Relaxed structures from a DFT study of the aqueous cleavage of the Si-N bond of Si(OH)3-NHSiH3 (a cluster model of silicon nitride) by NH2O⁻; 3 further explicit waters

They can include metastable forms and fragments. Learned potentials proposed many of the starting structures.

The reactants' complex (15 H, 2 N, 7 O and 2 Si atoms, charge -1, singlet), relaxed in B3LYP-D4 in a continuum of water:
26
pbc="F F F"
O -1.277 -0.466 -1.764
Si -0.817 0.289 -0.364
O -0.81 -0.926 0.79
O 0.604 1.017 -0.405
N -2.049 1.444 0
Si -1.831 3.125 0.317
O 1.788 0.959 1.912
N 1.029 -0.02 2.622
O 2.451 -0.273 -1.75
O 0.136 -3.374 0.069
O 0.692 -2.304 -2.446
H -0.651 -1.157 -2.089
H -0.203 -0.681 1.553
H 1.347 1.008 0.998
H -3.004 1.097 0.095
H -1.238 3.854 -0.836
H -3.163 3.714 0.607
H -0.944 3.386 1.484
H 0.672 0.444 3.463
H 1.7 -0.721 2.95
H 1.756 0.264 -1.247
H 2.698 0.274 -2.509
H -0.606 -3.997 0.05
H -0.259 -2.51 0.358
H 1.406 -1.648 -2.254
H 0.575 -2.798 -1.603

The products' complex (15 H, 2 N, 7 O and 2 Si atoms, charge -1, singlet), relaxed in B3LYP-D4 in a continuum of water:
26
pbc="F F F"
O -1.583 1.199 1.671
Si -1.024 0.237 0.442
O -1.619 0.925 -0.921
O 0.541 -0.015 0.476
N 0.075 0.619 -3.085
Si 1.069 2.042 -3.223
O -1.885 -1.224 0.518
N -1.624 -2.008 1.698
O 1.603 -1.463 -1.438
O 1.818 -0.078 2.753
O -0.736 -0.4 3.855
H -1.356 0.857 2.563
H -1.049 0.829 -1.739
H 2.207 0.798 2.891
H 0.563 -0.216 -2.735
H 2.179 1.93 -4.209
H 0.2 3.172 -3.633
H 1.658 2.31 -1.89
H -0.988 -2.755 1.399
H -2.516 -2.469 1.898
H 1.189 -0.936 -0.683
H 1.214 -2.347 -1.368
H 1.352 -0.023 1.854
H -0.46 0.365 -3.918
H 0.217 -0.281 3.634
H -1.046 -1.066 3.187

An intermediate (15 H, 2 N, 7 O and 2 Si atoms, charge -1, singlet), relaxed in B3LYP-D4 in a continuum of water:
26
pbc="F F F"
O -2.072 -0.356 1.081
Si -0.554 0.389 0.615
O -1.226 1.153 -0.733
O -0.502 1.306 2.036
N 0.23 -1.156 0.495
Si 1.797 -1.411 -0.165
O 1.147 1.092 0.146
N 1.238 1.92 -1.007
O 3.085 1.761 1.865
O -2.239 -0.684 -2.556
O -2.989 -2.383 -0.418
H -2.776 0.28 1.266
H -0.502 1.664 -1.182
H 0.264 1.895 2.067
H -0.307 -1.982 0.753
H 1.937 -2.895 -0.304
H 2.014 -0.861 -1.531
H 2.942 -0.99 0.686
H 1.673 2.797 -0.706
H 1.908 1.467 -1.638
H 3.636 0.972 1.976
H 2.368 1.471 1.237
H -1.874 0.006 -1.955
H -2.564 -1.367 -1.931
H -2.689 -1.64 0.178
H -3.945 -2.451 -0.275

An intermediate (15 H, 2 N, 7 O and 2 Si atoms, charge -1, singlet), relaxed in B3LYP-D4 in a continuum of water:
26
pbc="F F F"
O -1.135 0.395 -0.723
Si -0.778 0.417 0.918
O -1.404 1.626 1.904
O 0.439 -0.568 1.451
N 0.596 1.825 0.397
Si 0.181 2.955 -0.916
O -2.083 -0.646 1.42
N -2.036 -1.976 0.894
O 1.884 -1.78 -1.796
O 2.548 -0.083 0.019
O -0.681 -2.841 -1.453
H -1.85 -0.21 -0.966
H -2.188 1.339 2.396
H 1.335 -0.436 0.994
H 1.467 1.281 0.163
H 0.469 2.309 -2.212
H -1.233 3.367 -0.811
H 1.038 4.16 -0.774
H -3.017 -2.261 0.813
H -1.645 -2.563 1.638
H 2.51 -2.519 -1.774
H 2.21 -1.129 -1.071
H 3.441 -0.111 0.389
H 0.826 2.338 1.255
H 0.211 -2.429 -1.511
H -1.106 -2.459 -0.643
